Relaxed crystal structures

LiTcO4·3H2O (P63mc), relaxed in r2SCAN+rVV10:
{"group": "P6_3mc", "cell": {"a": 7.782, "c": 5.3}, "sites": [["Li", "2a", 0, 0, 0], ["Tc", "2b", "1/3", "2/3", 0.2021], ["O", "2b", "1/3", "2/3", 0.8807], ["O", "6c", 0.1216, 0.8784, 0.7499], ["O", "6c", 0.454, 0.546, 0.3061], ["H", "12d", 0.0667, 0.3314, 0.7544]]}

LiOH·H2O (C2/m), relaxed in r2SCAN+rVV10:
{"group": "C2/m", "cell": {"a": 7.25, "b": 8.206, "c": 3.127, "beta": 109.19}, "sites": [["Li", "4h", 0, 0.3476, 0.5], ["O", "4i", 0.2842, 0, 0.4023], ["O", "4g", 0, 0.2066, 0], ["H", "4i", 0.2605, 0, 0.6891], ["H", "8j", 0.1127, 0.1314, 0.1456]]}

LiOH·H2O (Pm), relaxed in r2SCAN+rVV10:
{"group": "Pm", "cell": {"a": 3.137, "b": 3.412, "c": 4.342, "beta": 107.64}, "sites": [["Li", "1a", 0, 0, 0], ["O", "1a", 0.614, 0, 0.2772], ["O", "1b", 0.947, 0.5, 0.7514], ["H", "1b", 0.2543, 0.5, 0.7477], ["H", "2c", 0.7199, 0.2214, 0.4337]]}

LiOH·3H2O (P1), relaxed in r2SCAN+rVV10:
{"group": "P1", "cell": {"a": 3.257, "b": 3.458, "c": 7.845, "alpha": 90.2, "beta": 85.98, "gamma": 102.3}, "sites": [["Li", "1a", 0, 0, 0], ["O", "1a", 0.4781, 0.9992, 0.1486], ["O", "1a", 0.4088, 0.4874, 0.4066], ["O", "1a", 0.874, 0.984, 0.6288], ["O", "1a", 0.0459, 0.5076, 0.8738], ["H", "1a", 0.5227, 0.2175, 0.2307], ["H", "1a", 0.3944, 0.7743, 0.2294], ["H", "1a", 0.5717, 0.674, 0.4841], ["H", "1a", 0.2146, 0.2886, 0.4806], ["H", "1a", -0.1125, 0.2009, 0.7147], ["H", "1a", -0.0218, 0.7907, 0.6983], ["H", "1a", 0.3472, 0.5529, 0.8476]]}

LiOH·2H2O (Pm), relaxed in r2SCAN+rVV10:
{"group": "Pm", "cell": {"a": 3.124, "b": 3.821, "c": 6.134, "beta": 105.87}, "sites": [["Li", "1a", 0, 0, 0], ["O", "1a", 0.5979, 0, 0.1867], ["O", "1b", 0.9109, 0.5, 0.4626], ["O", "1b", 0.0104, 0.5, 0.8745], ["H", "2c", 0.7085, 0.2036, 0.2945], ["H", "1b", 0.2161, 0.5, 0.4554], ["H", "1b", 0.9559, 0.5, 0.6906], ["H", "1b", 0.3322, 0.5, 0.9299]]}

LiOH·3H2O (Cm), relaxed in r2SCAN+rVV10:
{"group": "Cm", "cell": {"a": 15.113, "b": 3.599, "c": 3.53, "beta": 83.86}, "sites": [["Li", "2a", 0, 0, 0], ["O", "2a", 0.0654, 0, 0.4736], ["O", "2a", 0.6949, 0, 0.4037], ["O", "2a", 0.8253, 0, 0.8416], ["O", "2a", 0.4376, 0, 0.046], ["H", "4b", 0.1085, 0.2076, 0.4512], ["H", "2a", 0.7367, 0, 0.1672], ["H", "2a", 0.7384, 0, 0.5934], ["H", "4b", 0.3619, 0.2828, 0.9151], ["H", "2a", 0.4228, 0, 0.3193]]}

LiOH·2H2O (P1), relaxed in r2SCAN+rVV10:
{"group": "P1", "cell": {"a": 3.184, "b": 3.406, "c": 6.184, "alpha": 74.05, "beta": 89.12, "gamma": 102.47}, "sites": [["Li", "1a", 0, 0, 0], ["O", "1a", 0.4737, 0.8968, 0.2008], ["O", "1a", 0.93, 0.2407, 0.4966], ["O", "1a", 0.058, 0.5968, 0.828], ["H", "1a", 0.5955, 0.0559, 0.3051], ["H", "1a", 0.3159, 0.6249, 0.3027], ["H", "1a", 0.9299, 0.4031, 0.609], ["H", "1a", 0.0079, 0.9881, 0.5976], ["H", "1a", 0.3687, 0.6489, 0.8043]]}

LiOH·2H2O (P1), relaxed in r2SCAN:
{"group": "P1", "cell": {"a": 3.23, "b": 3.429, "c": 6.202, "alpha": 73.96, "beta": 89.37, "gamma": 102.64}, "sites": [["Li", "1a", 0, 0, 0], ["O", "1a", 0.4758, 0.8969, 0.2005], ["O", "1a", 0.9344, 0.2407, 0.4965], ["O", "1a", 0.0562, 0.5964, 0.8287], ["H", "1a", 0.5966, 0.0548, 0.3044], ["H", "1a", 0.321, 0.6267, 0.302], ["H", "1a", 0.933, 0.4022, 0.6078], ["H", "1a", 0.0065, 0.9881, 0.5981], ["H", "1a", 0.3623, 0.6502, 0.8051]]}

LiOH·3H2O (P1), relaxed in r2SCAN+rVV10:
{"group": "P1", "cell": {"a": 3.169, "b": 3.399, "c": 7.622, "alpha": 89.97, "beta": 98.66, "gamma": 91.46}, "sites": [["Li", "1a", 0, 0, 0], ["O", "1a", 0.5645, -0.0028, 0.1627], ["O", "1a", 0.1422, 0.4982, 0.3804], ["O", "1a", 0.7215, -0.0048, 0.6062], ["O", "1a", 0.9998, 0.4983, 0.872], ["H", "1a", 0.7189, 0.1947, 0.2438], ["H", "1a", 0.4665, 0.7971, 0.2413], ["H", "1a", 0.3038, 0.3139, 0.4614], ["H", "1a", 0.0376, 0.6894, 0.4588], ["H", "1a", 0.8452, 0.2098, 0.6883], ["H", "1a", 0.7708, 0.7762, 0.6924], ["H", "1a", 0.2988, 0.5123, 0.8587]]}
